Relaxed structures from a DFT study of Mo at the coincidence interface of Ru(0001) with β-Si3N4(0001)

They can include metastable forms and reference structures, such as a clean host or a free molecule. Learned potentials proposed many of the starting structures, and made any amorphous part.

A slab (MoN96Ru149Si72), relaxed in r2SCAN with the first 67 atoms held:
318
Lattice="13.5215 0 0 -6.7608 11.71 0 0 0 35.77" pbc="T T F"
N 11.282 1.07 15.294
N 2.063 1.39 15.295
N 6.953 1.432 15.294
N 4.525 4.998 15.295
N 0.169 5.326 15.295
N 8.827 5.316 15.28
N -2.257 8.893 15.28
N 2.044 9.211 15.294
N 6.948 9.215 15.28
Si 5.221 1.648 15.429
Si -1.186 2.462 15.429
Si 9.543 3.704 15.356
Si -1.563 5.524 15.421
Si 5.563 6.399 15.421
Si 2.723 7.604 15.429
Si 5.194 9.401 15.356
Si -1.219 10.318 15.356
Si -4.003 11.5 15.421
N 4.496 0.027 15.486
N -2.228 3.9 15.486
N 4.488 7.787 15.486
N 9.013 0.001 16.692
Si 10.805 0.17 16.692
Si 7.971 1.469 16.692
N 8.974 2.833 16.679
N 2.252 3.904 16.69
Si 8.375 6.158 16.708
N -4.508 7.808 16.66
Si -2.761 8.08 16.708
Si 7.904 9.185 16.708
Si 1.502 10.075 16.692
N -0.181 10.261 16.679
N 4.724 10.329 16.679
Si 1.597 2.174 16.758
N -0.166 2.264 16.848
N 4.882 2.631 16.848
Si 4.079 4.202 16.758
Si 1.082 5.337 16.758
N 2.041 6.818 16.848
N -2.109 6.414 16.856
N 6.606 6.427 16.856
N -4.501 10.583 16.856
Ru -3.128 5.488 18.645
Ru 6.313 7.772 18.645
Ru -3.189 10.163 18.645
Ru 2.24 0.791 18.666
Ru -0.457 0.888 18.69
Ru 6.22 3.066 18.69
Ru 9.002 3.11 18.708
Ru 4.955 5.45 18.666
Ru 7.588 5.405 18.734
Ru -0.438 5.472 18.666
Ru -1.716 7.775 18.734
Ru 0.995 7.76 18.69
Ru -0.434 10.147 18.708
Ru -5.877 10.243 18.734
Ru 4.95 10.166 18.708
Ru 4.944 0.763 18.763
Ru 3.578 3.05 18.85
Ru -1.814 3.144 18.763
Ru 0.849 3.183 18.85
Ru 2.329 5.48 18.85
Ru -4.508 7.808 18.815
Ru 3.627 7.806 18.763
Ru 7.614 0.785 18.866
Ru 10.392 0.82 18.866
Ru 2.272 10.108 18.866
N 4.504 0.002 6.499
N -2.253 3.906 6.499
N 4.507 7.806 6.499
N 11.256 1.064 6.699
N 2.05 1.435 6.705
N 6.972 1.412 6.699
N 4.492 4.963 6.705
N 0.216 5.315 6.705
N 8.81 5.338 6.694
N -2.268 8.867 6.693
N 2.051 9.238 6.7
N 6.976 9.219 6.693
Si 2.809 0.046 6.944
Si 5.39 1.45 6.945
Si 12.08 2.415 6.945
Si 9.57 3.949 6.933
Si -1.367 5.352 6.944
Si 5.316 6.316 6.944
Si 2.81 7.849 6.945
Si 5.393 9.256 6.933
Si -1.444 10.22 6.933
Si 10.762 0.187 8.049
Si 7.978 1.423 8.049
Si 8.299 6.202 8.045
Si -2.76 7.992 8.045
Si 7.98 9.23 8.045
Si 1.539 10.104 8.049
N 9.013 0.001 8.076
Si 1.538 2.298 8.057
N 9.059 2.851 8.139
N 2.253 3.905 8.084
Si 4.001 4.089 8.057
Si 1.219 5.326 8.057
N -4.508 7.808 8.07
N 4.698 10.247 8.139
N -0.238 10.326 8.139
N 4.697 2.44 8.154
N -0.238 2.52 8.154
N -2.063 6.343 8.151
N 6.522 6.422 8.151
N 2.299 6.754 8.154
N -4.462 10.658 8.151
N 4.506 0.001 9.552
N 11.294 1.004 9.568
N 1.98 1.429 9.575
N 7.005 1.475 9.568
Si 5.248 1.623 9.623
Si -1.221 2.451 9.623
Si 9.491 3.737 9.606
N -2.254 3.905 9.552
N 4.532 4.906 9.575
N 8.74 5.333 9.562
N 0.246 5.378 9.575
Si -1.512 5.526 9.621
Si 5.539 6.354 9.621
Si 2.731 7.639 9.623
N 4.507 7.807 9.552
N -2.228 8.809 9.562
N 1.98 9.235 9.568
N 7.007 9.282 9.562
Si 5.249 9.43 9.606
Si -1.221 10.257 9.606
Si -4.03 11.544 9.621
N 9.013 0.001 11.018
Si 10.769 0.186 11.005
Si 7.976 1.429 11.005
Si 1.534 2.293 11.013
N -0.229 2.469 11.049
N 4.736 2.473 11.049
N 9.012 2.868 11.026
N 2.253 3.904 11.024
Si 4.007 4.088 11.013
Si 1.216 5.333 11.013
Si 8.294 6.198 10.998
N -2.023 6.377 11.046
N 6.531 6.372 11.046
N 2.25 6.771 11.049
N -4.508 7.808 11.004
Si -2.754 7.99 10.998
Si 7.979 9.236 10.998
Si 1.534 10.099 11.005
N -0.229 10.277 11.027
N 4.736 10.28 11.026
N -4.511 10.676 11.046
N 11.288 1.031 12.45
N 6.984 1.457 12.45
N 8.771 5.327 12.44
N -2.239 8.839 12.44
N 2.007 9.226 12.45
N 6.986 9.258 12.44
N 4.503 0.003 12.496
N 2.009 1.422 12.458
Si 5.223 1.619 12.5
Si -1.212 2.475 12.5
Si 9.512 3.72 12.467
N -2.251 3.907 12.496
N 4.524 4.935 12.458
N 0.224 5.356 12.458
Si -1.535 5.52 12.496
Si 5.545 6.377 12.496
Si 2.747 7.62 12.501
N 4.506 7.804 12.496
Si 5.224 9.419 12.467
Si -1.218 10.284 12.467
Si -4.014 11.527 12.496
N 9.013 0.001 13.916
Si 10.776 0.182 13.882
Si 7.976 1.437 13.882
Si 1.537 2.287 13.895
N -0.219 2.465 13.943
N 4.736 2.485 13.943
N 9.019 2.868 13.894
N 2.252 3.905 13.923
Si 4.011 4.094 13.895
Si 1.209 5.333 13.895
Si 8.296 6.196 13.873
N -2.031 6.381 13.94
N 6.539 6.376 13.94
N 2.241 6.765 13.943
N -4.508 7.808 13.895
Si -2.753 7.993 13.872
Si 7.976 9.235 13.873
Si 1.528 10.094 13.882
N -0.233 10.283 13.894
N 4.732 10.273 13.894
N -4.511 10.667 13.939
Ru 0.913 1.538 20.811
Ru 3.592 1.503 20.828
Ru 6.285 1.566 20.815
Ru 11.734 1.575 20.819
Ru -0.495 3.941 20.832
Ru 4.968 3.925 20.808
Ru 7.648 3.888 20.795
Ru 10.339 3.921 20.767
Ru 0.873 6.242 20.807
Ru 9.008 6.203 20.79
Ru 3.661 6.261 20.828
Ru -3.118 8.603 20.791
Ru -0.434 8.584 20.795
Ru 2.259 8.562 20.817
Ru 4.985 8.599 20.767
Ru 7.627 8.609 20.789
Ru -1.806 10.896 20.767
Ru 6.303 10.947 20.795
Ru 8.989 1.581 20.887
Ru 2.253 3.903 20.853
Ru -1.828 6.236 20.871
Ru 6.312 6.271 20.872
Ru -4.49 10.912 20.872
Ru 0.893 10.898 20.888
Ru 3.634 10.936 20.89
Ru 2.249 0.771 22.94
Ru 0.881 3.123 22.943
Ru 3.618 3.112 22.947
Ru -0.457 5.473 22.945
Ru 2.257 5.485 22.948
Ru 4.964 5.466 22.944
Ru 7.664 5.462 22.939
Ru 10.347 5.462 22.946
Ru -1.802 7.812 22.941
Ru 6.311 7.824 22.947
Ru -3.144 10.14 22.946
Ru 4.973 10.141 22.948
Ru 7.659 10.151 22.934
Ru 4.964 0.765 22.965
Ru 7.643 0.778 22.959
Ru 10.367 0.794 22.952
Ru 13.066 0.783 22.969
Ru 6.306 3.119 22.953
Ru 9.012 3.145 22.952
Ru 11.702 3.133 22.958
Ru -4.508 7.806 22.959
Ru 0.906 7.809 22.954
Ru 3.616 7.818 22.965
Ru -0.471 10.139 22.955
Ru 2.264 10.141 22.958
Ru 0.911 1.565 25.104
Ru 3.602 1.558 25.11
Ru 6.306 1.565 25.113
Ru 9.011 1.56 25.116
Ru 11.713 1.565 25.108
Ru -0.451 3.897 25.109
Ru 2.252 3.903 25.088
Ru 4.952 3.903 25.112
Ru 7.66 3.904 25.108
Ru 10.363 3.906 25.113
Ru -1.809 6.245 25.116
Ru 0.9 6.241 25.112
Ru 3.607 6.24 25.108
Ru 6.31 6.248 25.115
Ru 9.009 6.242 25.102
Ru -3.156 8.584 25.102
Ru -0.453 8.584 25.106
Ru 2.251 8.579 25.114
Ru 4.959 8.589 25.114
Ru 7.663 8.588 25.104
Ru -4.513 10.928 25.117
Ru -1.805 10.924 25.113
Ru 0.9 10.926 25.116
Ru 3.61 10.931 25.115
Ru 6.311 10.918 25.104
Ru 2.261 0.773 27.243
Ru 7.651 0.78 27.242
Ru 10.356 0.772 27.247
Ru 0.898 3.132 27.247
Ru 3.604 3.12 27.244
Ru 6.307 3.123 27.249
Ru 9.01 3.123 27.244
Ru -0.453 5.46 27.235
Ru 2.258 5.47 27.243
Ru 4.957 5.462 27.237
Ru 7.661 5.463 27.24
Ru 10.356 5.472 27.245
Ru -1.805 7.807 27.238
Ru 0.896 7.804 27.247
Ru 6.311 7.805 27.244
Ru -5.85 10.14 27.246
Ru -3.159 10.144 27.241
Ru -0.452 10.141 27.238
Ru 2.253 10.147 27.241
Ru 4.948 10.143 27.248
Mo -0.45 0.781 27.287
Ru 4.965 0.779 27.253
Ru -1.804 3.133 27.258
Ru 3.603 7.795 27.254
Ru 9.016 7.796 27.257
Ru 0.907 1.565 29.305
Ru 3.618 1.552 29.287
Ru 6.309 1.564 29.293
Ru 8.999 1.553 29.288
Ru 11.71 1.562 29.305
Ru -0.453 3.905 29.292
Ru 2.255 3.915 29.281
Ru 4.951 3.898 29.29
Ru 7.663 3.901 29.289
Ru 10.36 3.918 29.288
Ru -1.803 6.246 29.292
Ru 0.903 6.245 29.287
Ru 3.607 6.241 29.293
Ru 6.307 6.243 29.295
Ru 9.008 6.241 29.295
Ru -3.153 8.584 29.29
Ru -0.454 8.585 29.287
Ru 2.247 8.581 29.288
Ru 4.949 8.577 29.288
Ru 7.67 8.576 29.289
Ru -4.506 10.927 29.298
Ru -1.803 10.922 29.287
Ru 0.898 10.925 29.288
Ru 3.6 10.926 29.293
Ru 6.309 10.914 29.306

A slab (MoN96Ru149Si72), relaxed in r2SCAN with the first 67 atoms held:
318
Lattice="13.5215 0 0 -6.7608 11.71 0 0 0 35.77" pbc="T T F"
N 11.282 1.07 15.294
N 2.063 1.39 15.295
N 6.953 1.432 15.294
N 4.525 4.998 15.295
N 0.169 5.326 15.295
N 8.827 5.316 15.28
N -2.257 8.893 15.28
N 2.044 9.211 15.294
N 6.948 9.215 15.28
Si 5.221 1.648 15.429
Si -1.186 2.462 15.429
Si 9.543 3.704 15.356
Si -1.563 5.524 15.421
Si 5.563 6.399 15.421
Si 2.723 7.604 15.429
Si 5.194 9.401 15.356
Si -1.219 10.318 15.356
Si -4.003 11.5 15.421
N 4.496 0.027 15.486
N -2.228 3.9 15.486
N 4.488 7.787 15.486
N 9.013 0.001 16.692
Si 10.805 0.17 16.692
Si 7.971 1.469 16.692
N 8.974 2.833 16.679
N 2.252 3.904 16.69
Si 8.375 6.158 16.708
N -4.508 7.808 16.66
Si -2.761 8.08 16.708
Si 7.904 9.185 16.708
Si 1.502 10.075 16.692
N -0.181 10.261 16.679
N 4.724 10.329 16.679
Si 1.597 2.174 16.758
N -0.166 2.264 16.848
N 4.882 2.631 16.848
Si 4.079 4.202 16.758
Si 1.082 5.337 16.758
N 2.041 6.818 16.848
N -2.109 6.414 16.856
N 6.606 6.427 16.856
N -4.501 10.583 16.856
Ru -3.128 5.488 18.645
Ru 6.313 7.772 18.645
Ru -3.189 10.163 18.645
Ru 2.24 0.791 18.666
Ru -0.457 0.888 18.69
Ru 6.22 3.066 18.69
Ru 9.002 3.11 18.708
Ru 4.955 5.45 18.666
Ru 7.588 5.405 18.734
Ru -0.438 5.472 18.666
Ru -1.716 7.775 18.734
Ru 0.995 7.76 18.69
Ru -0.434 10.147 18.708
Ru -5.877 10.243 18.734
Ru 4.95 10.166 18.708
Ru 4.944 0.763 18.763
Ru 3.578 3.05 18.85
Ru -1.814 3.144 18.763
Ru 0.849 3.183 18.85
Ru 2.329 5.48 18.85
Ru -4.508 7.808 18.815
Ru 3.627 7.806 18.763
Ru 7.614 0.785 18.866
Ru 10.392 0.82 18.866
Ru 2.272 10.108 18.866
N 4.504 0.002 6.5
N -2.253 3.906 6.499
N 4.506 7.806 6.5
N 11.256 1.064 6.699
N 2.05 1.436 6.705
N 6.972 1.413 6.699
N 4.492 4.963 6.705
N 0.216 5.314 6.705
N 8.81 5.338 6.693
N -2.267 8.867 6.694
N 2.051 9.238 6.699
N 6.976 9.219 6.694
Si 2.809 0.046 6.944
Si 5.389 1.45 6.945
Si 12.079 2.415 6.945
Si 9.57 3.948 6.933
Si -1.367 5.352 6.944
Si 5.316 6.315 6.944
Si 2.81 7.849 6.945
Si 5.393 9.256 6.933
Si -1.444 10.22 6.933
Si 10.762 0.187 8.048
Si 7.977 1.423 8.048
Si 8.298 6.202 8.045
Si -2.76 7.992 8.045
Si 7.98 9.23 8.045
Si 1.539 10.103 8.048
N 9.013 0.001 8.076
Si 1.538 2.298 8.057
N 9.059 2.851 8.139
N 2.252 3.905 8.085
Si 4.001 4.089 8.057
Si 1.219 5.326 8.057
N -4.508 7.808 8.07
N 4.697 10.246 8.139
N -0.238 10.326 8.139
N 4.696 2.44 8.154
N -0.238 2.521 8.154
N -2.063 6.343 8.15
N 6.522 6.423 8.15
N 2.299 6.753 8.154
N -4.462 10.658 8.15
N 4.505 0.001 9.552
N 11.294 1.003 9.568
N 1.979 1.429 9.575
N 7.005 1.475 9.568
Si 5.248 1.623 9.623
Si -1.221 2.451 9.623
Si 9.491 3.737 9.606
N -2.255 3.905 9.552
N 4.533 4.905 9.575
N 8.739 5.332 9.562
N 0.245 5.379 9.575
Si -1.512 5.526 9.62
Si 5.539 6.354 9.62
Si 2.731 7.639 9.623
N 4.506 7.807 9.552
N -2.228 8.808 9.562
N 1.98 9.235 9.568
N 7.007 9.283 9.562
Si 5.249 9.43 9.605
Si -1.222 10.257 9.606
Si -4.031 11.544 9.62
N 9.013 0.001 11.018
Si 10.769 0.186 11.004
Si 7.976 1.429 11.004
Si 1.534 2.293 11.013
N -0.229 2.47 11.049
N 4.736 2.473 11.049
N 9.012 2.868 11.026
N 2.252 3.905 11.024
Si 4.007 4.088 11.013
Si 1.216 5.333 11.013
Si 8.294 6.198 10.998
N -2.024 6.376 11.046
N 6.531 6.372 11.046
N 2.251 6.771 11.049
N -4.508 7.808 11.004
Si -2.754 7.99 10.998
Si 7.979 9.236 10.998
Si 1.534 10.099 11.004
N -0.229 10.277 11.026
N 4.736 10.279 11.026
N -4.511 10.675 11.046
N 11.289 1.031 12.449
N 6.984 1.457 12.449
N 8.771 5.327 12.44
N -2.239 8.838 12.44
N 2.007 9.226 12.449
N 6.986 9.258 12.44
N 4.503 0.003 12.496
N 2.009 1.422 12.458
Si 5.223 1.619 12.5
Si -1.212 2.475 12.5
Si 9.512 3.72 12.467
N -2.252 3.906 12.496
N 4.524 4.935 12.458
N 0.224 5.357 12.458
Si -1.535 5.52 12.496
Si 5.546 6.377 12.496
Si 2.747 7.62 12.5
N 4.506 7.804 12.496
Si 5.224 9.419 12.466
Si -1.218 10.284 12.467
Si -4.014 11.527 12.496
N 9.013 0.001 13.916
Si 10.776 0.182 13.882
Si 7.975 1.437 13.882
Si 1.538 2.287 13.895
N -0.219 2.464 13.943
N 4.736 2.485 13.943
N 9.019 2.868 13.893
N 2.252 3.905 13.923
Si 4.011 4.094 13.895
Si 1.209 5.333 13.895
Si 8.296 6.196 13.872
N -2.031 6.381 13.939
N 6.539 6.376 13.939
N 2.241 6.765 13.943
N -4.508 7.808 13.895
Si -2.753 7.993 13.872
Si 7.975 9.235 13.872
Si 1.528 10.094 13.882
N -0.233 10.283 13.894
N 4.732 10.273 13.893
N -4.511 10.667 13.939
Ru 0.914 1.54 20.807
Ru 3.59 1.504 20.829
Ru 6.285 1.567 20.815
Ru 11.733 1.577 20.816
Ru -0.496 3.944 20.828
Ru 4.968 3.926 20.807
Ru 7.649 3.887 20.797
Ru 10.339 3.92 20.77
Ru 0.873 6.243 20.807
Ru 9.007 6.204 20.797
Ru 3.66 6.262 20.829
Ru -3.117 8.604 20.793
Ru -0.434 8.585 20.795
Ru 2.259 8.564 20.817
Ru 4.985 8.601 20.769
Ru 7.627 8.612 20.792
Ru -1.807 10.898 20.768
Ru 6.303 10.947 20.794
Ru 8.99 1.581 20.888
Ru 2.252 3.903 20.853
Ru -1.829 6.238 20.871
Ru 6.312 6.274 20.872
Ru -4.49 10.913 20.87
Ru 0.894 10.899 20.888
Ru 3.633 10.938 20.889
Ru 2.248 0.776 22.944
Ru 0.882 3.122 22.948
Ru 3.618 3.115 22.948
Ru -0.455 5.474 22.944
Ru 2.255 5.486 22.946
Ru 4.962 5.468 22.944
Ru 7.664 5.464 22.939
Ru 10.347 5.463 22.945
Ru -1.802 7.814 22.941
Ru 6.311 7.827 22.947
Ru -3.144 10.145 22.946
Ru 7.655 10.154 22.94
Ru 4.962 0.767 22.964
Ru 7.645 0.779 22.959
Ru 10.368 0.798 22.959
Ru 13.064 0.787 22.953
Ru 6.305 3.12 22.953
Ru 9.011 3.147 22.954
Ru 11.702 3.13 22.964
Ru -4.509 7.81 22.958
Ru 0.905 7.812 22.954
Ru 3.616 7.822 22.966
Ru -0.471 10.141 22.955
Ru 2.264 10.143 22.959
Ru 4.975 10.143 22.956
Ru 0.902 1.565 25.108
Ru 3.601 1.564 25.107
Ru 6.305 1.565 25.114
Ru 9.011 1.567 25.116
Ru 11.721 1.563 25.115
Ru -0.453 3.909 25.107
Ru 2.252 3.906 25.086
Ru 4.955 3.908 25.109
Ru 7.664 3.906 25.101
Ru 10.356 3.907 25.106
Ru 0.899 6.245 25.111
Ru 3.604 6.245 25.11
Ru 9.01 6.248 25.109
Ru -1.809 6.254 25.11
Ru 6.311 6.257 25.11
Ru -3.151 8.586 25.095
Ru -0.456 8.586 25.11
Ru 2.25 8.584 25.117
Ru 4.962 8.59 25.116
Ru 7.656 8.589 25.096
Ru -4.507 10.926 25.114
Ru -1.805 10.927 25.112
Ru 0.901 10.928 25.118
Ru 3.604 10.931 25.118
Ru 6.31 10.933 25.109
Ru -0.449 0.783 27.243
Ru 2.252 0.782 27.232
Ru 4.953 0.782 27.245
Ru 7.661 0.782 27.242
Ru 10.364 0.782 27.242
Ru 0.898 3.125 27.236
Ru 3.605 3.124 27.236
Ru 6.306 3.123 27.247
Ru 11.717 3.123 27.249
Ru -0.452 5.465 27.234
Ru 2.252 5.465 27.236
Ru 4.955 5.466 27.234
Ru -3.156 10.148 27.24
Ru -0.454 10.147 27.244
Ru 2.251 10.149 27.244
Ru 7.659 10.149 27.238
Ru 4.958 10.15 27.244
Ru 9.01 3.126 27.253
Ru 7.663 5.467 27.251
Ru 10.361 5.468 27.254
Ru -1.81 7.808 27.253
Ru 0.896 7.805 27.251
Ru 3.607 7.807 27.254
Ru 6.312 7.809 27.256
Ru 9.012 7.805 27.267
Ru 0.901 1.57 29.284
Ru 3.601 1.565 29.283
Ru 6.304 1.556 29.289
Ru 9.011 1.565 29.296
Ru 11.722 1.553 29.289
Ru -0.454 3.903 29.284
Ru 2.252 3.901 29.276
Ru 4.954 3.902 29.283
Ru 7.652 3.88 29.294
Ru 10.372 3.881 29.295
Ru 0.909 6.245 29.29
Ru 3.597 6.247 29.29
Mo 9.012 6.25 29.302
Ru -1.78 6.252 29.302
Ru 6.282 6.253 29.302
Ru -3.14 8.608 29.299
Ru -0.455 8.589 29.297
Ru 2.249 8.59 29.29
Ru 4.959 8.59 29.298
Ru 7.644 8.609 29.298
Ru -4.51 10.932 29.289
Ru -1.802 10.937 29.29
Ru 0.902 10.929 29.289
Ru 3.6 10.93 29.289
Ru 6.305 10.937 29.289

A slab (MoN96Ru150Si72), relaxed in r2SCAN with the first 67 atoms held:
319
Lattice="13.5215 0 0 -6.7608 11.71 0 0 0 35.77" pbc="T T F"
N 11.282 1.07 15.294
N 2.063 1.39 15.295
N 6.953 1.432 15.294
N 4.525 4.998 15.295
N 0.169 5.326 15.295
N 8.827 5.316 15.28
N -2.257 8.893 15.28
N 2.044 9.211 15.294
N 6.948 9.215 15.28
Si 5.221 1.648 15.429
Si -1.186 2.462 15.429
Si 9.543 3.704 15.356
Si -1.563 5.524 15.421
Si 5.563 6.399 15.421
Si 2.723 7.604 15.429
Si 5.194 9.401 15.356
Si -1.219 10.318 15.356
Si -4.003 11.5 15.421
N 4.496 0.027 15.486
N -2.228 3.9 15.486
N 4.488 7.787 15.486
N 9.013 0.001 16.692
Si 10.805 0.17 16.692
Si 7.971 1.469 16.692
N 8.974 2.833 16.679
N 2.252 3.904 16.69
Si 8.375 6.158 16.708
N -4.508 7.808 16.66
Si -2.761 8.08 16.708
Si 7.904 9.185 16.708
Si 1.502 10.075 16.692
N -0.181 10.261 16.679
N 4.724 10.329 16.679
Si 1.597 2.174 16.758
N -0.166 2.264 16.848
N 4.882 2.631 16.848
Si 4.079 4.202 16.758
Si 1.082 5.337 16.758
N 2.041 6.818 16.848
N -2.109 6.414 16.856
N 6.606 6.427 16.856
N -4.501 10.583 16.856
Ru -3.128 5.488 18.645
Ru 6.313 7.772 18.645
Ru -3.189 10.163 18.645
Ru 2.24 0.791 18.666
Ru -0.457 0.888 18.69
Ru 6.22 3.066 18.69
Ru 9.002 3.11 18.708
Ru 4.955 5.45 18.666
Ru 7.588 5.405 18.734
Ru -0.438 5.472 18.666
Ru -1.716 7.775 18.734
Ru 0.995 7.76 18.69
Ru -0.434 10.147 18.708
Ru -5.877 10.243 18.734
Ru 4.95 10.166 18.708
Ru 4.944 0.763 18.763
Ru 3.578 3.05 18.85
Ru -1.814 3.144 18.763
Ru 0.849 3.183 18.85
Ru 2.329 5.48 18.85
Ru -4.508 7.808 18.815
Ru 3.627 7.806 18.763
Ru 7.614 0.785 18.866
Ru 10.392 0.82 18.866
Ru 2.272 10.108 18.866
Mo -6.46 11.356 6.013
N 4.411 0.007 6.509
N 11.247 3.905 6.502
N 4.57 7.888 6.494
N 11.462 0.993 6.707
N 6.914 1.409 6.714
N 4.497 5.018 6.728
N 0.202 5.291 6.672
N 8.784 5.343 6.68
N -2.262 8.873 6.688
N 2.068 9.241 6.691
Si 5.291 9.601 6.664
Si -4.159 11.382 6.675
N 1.5 1.065 6.833
N 7.009 9.557 6.849
Si 9.547 3.961 6.933
Si -1.376 5.359 6.934
Si 2.878 7.877 6.929
Si -1.481 10.257 6.928
Si 5.327 1.401 6.966
Si 12.085 2.457 6.993
Si 5.302 6.391 6.96
N 9.022 0.028 8.038
Si 7.953 1.424 8.036
N 2.236 3.846 7.999
Si 3.997 4.093 8.042
Si 1.221 5.32 8.017
Si 8.284 6.193 8.047
Si -2.745 8 8.04
Si 1.544 10.113 8.025
Si 10.781 0.18 8.072
Si 1.453 2.262 8.104
N 9.069 2.844 8.125
N -2.061 6.344 8.142
N 2.307 6.75 8.118
N 9.021 7.784 8.059
N -0.243 10.342 8.12
N 4.642 2.427 8.15
N -0.276 2.612 8.221
N 6.528 6.47 8.152
Si 8.057 9.221 8.176
N 4.672 10.266 8.177
N -4.371 10.576 8.243
N 4.489 7.798 9.548
N 4.533 0.008 9.575
N 11.281 1.031 9.579
N 1.975 1.413 9.57
N 7.003 1.494 9.564
Si 5.243 1.628 9.623
Si 9.479 3.739 9.608
N 11.246 3.926 9.57
N 4.525 4.902 9.566
N 8.721 5.327 9.557
N 0.253 5.382 9.551
Si -1.507 5.536 9.616
Si 5.529 6.362 9.617
Si 2.718 7.637 9.601
N -2.208 8.801 9.56
N 1.969 9.238 9.553
N 6.998 9.253 9.59
Si 5.231 9.42 9.573
Si -1.208 10.26 9.6
Si -3.992 11.528 9.613
Si -1.251 2.482 9.668
N 9.012 0 11.007
Si 10.77 0.178 11.007
Si 7.974 1.429 11.001
Si 1.534 2.289 11.014
N 9.008 2.868 11.026
N 2.25 3.902 11.001
Si 4.007 4.088 11.008
Si 1.215 5.335 11
Si 8.287 6.201 10.997
N -2.017 6.379 11.043
N 6.524 6.369 11.043
N 2.242 6.774 11.037
N -4.506 7.81 11
Si -2.748 7.993 10.997
Si 7.981 9.244 11.022
Si 1.535 10.095 10.996
N -0.224 10.275 11.026
N 4.74 10.275 11.02
N -0.23 2.475 11.067
N 4.734 2.476 11.05
N -4.503 10.68 11.059
N 6.984 1.457 12.447
N 8.77 5.329 12.436
N 0.225 5.355 12.45
N -2.236 8.84 12.44
N 2.008 9.226 12.444
N 4.505 0.005 12.504
N 11.288 1.028 12.452
N 2.012 1.425 12.458
Si 5.223 1.62 12.501
Si -1.214 2.473 12.514
Si 9.51 3.721 12.467
N -2.253 3.905 12.5
N 4.519 4.936 12.454
Si -1.534 5.519 12.495
Si 5.542 6.378 12.495
Si 2.746 7.62 12.492
N 4.505 7.803 12.494
N 6.985 9.259 12.452
Si 5.221 9.421 12.461
Si -1.215 10.286 12.465
Si -4.011 11.526 12.501
N 9.012 0 13.914
Si 10.775 0.178 13.883
Si 7.975 1.436 13.881
Si 1.539 2.289 13.896
N -0.217 2.464 13.949
N 4.736 2.486 13.943
N 9.018 2.868 13.893
N 2.252 3.906 13.918
Si 4.01 4.095 13.893
Si 1.208 5.335 13.891
Si 8.296 6.196 13.872
N -2.029 6.381 13.937
N 6.538 6.374 13.938
N 2.239 6.767 13.939
N -4.507 7.808 13.895
Si -2.752 7.994 13.871
Si 7.977 9.236 13.878
Si 1.528 10.092 13.879
N -0.232 10.282 13.893
N 4.73 10.271 13.894
N -4.51 10.668 13.944
Ru 0.914 1.538 20.807
Ru 3.59 1.502 20.829
Ru 6.286 1.565 20.815
Ru 11.734 1.576 20.816
Ru -0.495 3.942 20.829
Ru 4.968 3.925 20.808
Ru 7.649 3.887 20.795
Ru 10.34 3.92 20.769
Ru 0.873 6.242 20.806
Ru 9.008 6.202 20.791
Ru 3.66 6.261 20.828
Ru -3.118 8.603 20.791
Ru -0.434 8.584 20.795
Ru 2.259 8.562 20.817
Ru 4.985 8.6 20.769
Ru 7.627 8.61 20.791
Ru -1.807 10.896 20.767
Ru 6.304 10.945 20.794
Ru 8.99 1.58 20.888
Ru 2.252 3.902 20.854
Ru -1.828 6.235 20.871
Ru 6.312 6.271 20.871
Ru -4.489 10.912 20.87
Ru 0.894 10.898 20.888
Ru 3.634 10.936 20.889
Ru 2.248 0.774 22.945
Ru 0.883 3.118 22.949
Ru 3.617 3.111 22.948
Ru -0.456 5.471 22.944
Ru 2.256 5.483 22.948
Ru 4.964 5.465 22.944
Ru 7.664 5.461 22.939
Ru 10.348 5.46 22.947
Ru -1.802 7.811 22.94
Ru 6.311 7.824 22.947
Ru -3.144 10.14 22.947
Ru 7.656 10.149 22.94
Ru 4.962 0.764 22.965
Ru 7.645 0.776 22.958
Ru 10.369 0.796 22.958
Ru 13.065 0.784 22.954
Ru 6.306 3.118 22.953
Ru 9.012 3.144 22.954
Ru 11.701 3.128 22.964
Ru 0.906 7.809 22.953
Ru 3.616 7.819 22.965
Ru 9.013 7.807 22.959
Ru -0.471 10.138 22.954
Ru 2.265 10.14 22.957
Ru 4.976 10.14 22.955
Ru 0.903 1.561 25.111
Ru 3.601 1.559 25.109
Ru 6.306 1.562 25.115
Ru 9.011 1.56 25.114
Ru 11.722 1.56 25.115
Ru -0.451 3.903 25.109
Ru 2.252 3.901 25.088
Ru 4.954 3.903 25.111
Ru 7.659 3.904 25.107
Ru 10.361 3.905 25.112
Ru -1.807 6.244 25.115
Ru 0.899 6.24 25.111
Ru 3.606 6.24 25.11
Ru 6.31 6.246 25.114
Ru 9.01 6.242 25.103
Ru -3.155 8.584 25.102
Ru -0.453 8.583 25.107
Ru 2.251 8.579 25.114
Ru 4.961 8.587 25.113
Ru 7.661 8.587 25.102
Ru -4.507 10.924 25.116
Ru -1.806 10.922 25.113
Ru 0.901 10.925 25.115
Ru 3.605 10.928 25.116
Ru 6.311 10.928 25.109
Ru -0.449 0.778 27.248
Ru 2.252 0.778 27.237
Ru 4.955 0.776 27.25
Ru 7.661 0.777 27.24
Ru 10.365 0.777 27.241
Ru 0.9 3.12 27.241
Ru 3.604 3.118 27.241
Ru 6.307 3.121 27.248
Ru 9.011 3.121 27.241
Ru -0.453 5.46 27.237
Ru 2.253 5.461 27.24
Ru 4.956 5.461 27.236
Ru 7.662 5.463 27.239
Ru 10.362 5.463 27.242
Ru -1.807 7.804 27.24
Ru 0.898 7.801 27.249
Ru 6.311 7.804 27.242
Ru -3.157 10.142 27.242
Ru -0.452 10.143 27.241
Ru 2.252 10.145 27.242
Ru 4.958 10.146 27.241
Ru 7.661 10.143 27.24
Ru 11.717 3.121 27.251
Ru 3.606 7.803 27.251
Ru 9.013 7.803 27.253
Ru 0.899 1.561 29.289
Ru 3.605 1.556 29.288
Ru 6.309 1.559 29.288
Ru 9.012 1.557 29.288
Ru 11.719 1.556 29.288
Ru -0.453 3.899 29.288
Ru 2.253 3.899 29.281
Ru 4.953 3.897 29.288
Ru 7.662 3.9 29.287
Ru 10.363 3.901 29.288
Ru -1.803 6.241 29.293
Ru 0.903 6.24 29.288
Ru 3.604 6.242 29.288
Ru 6.307 6.241 29.293
Ru 9.012 6.241 29.29
Ru -3.156 8.583 29.29
Ru -0.454 8.584 29.288
Ru 2.25 8.581 29.288
Ru 4.96 8.584 29.288
Ru 7.66 8.583 29.29
Ru -4.509 10.927 29.294
Ru -1.806 10.923 29.288
Ru 0.901 10.926 29.288
Ru 3.603 10.927 29.289
Ru 6.31 10.923 29.287
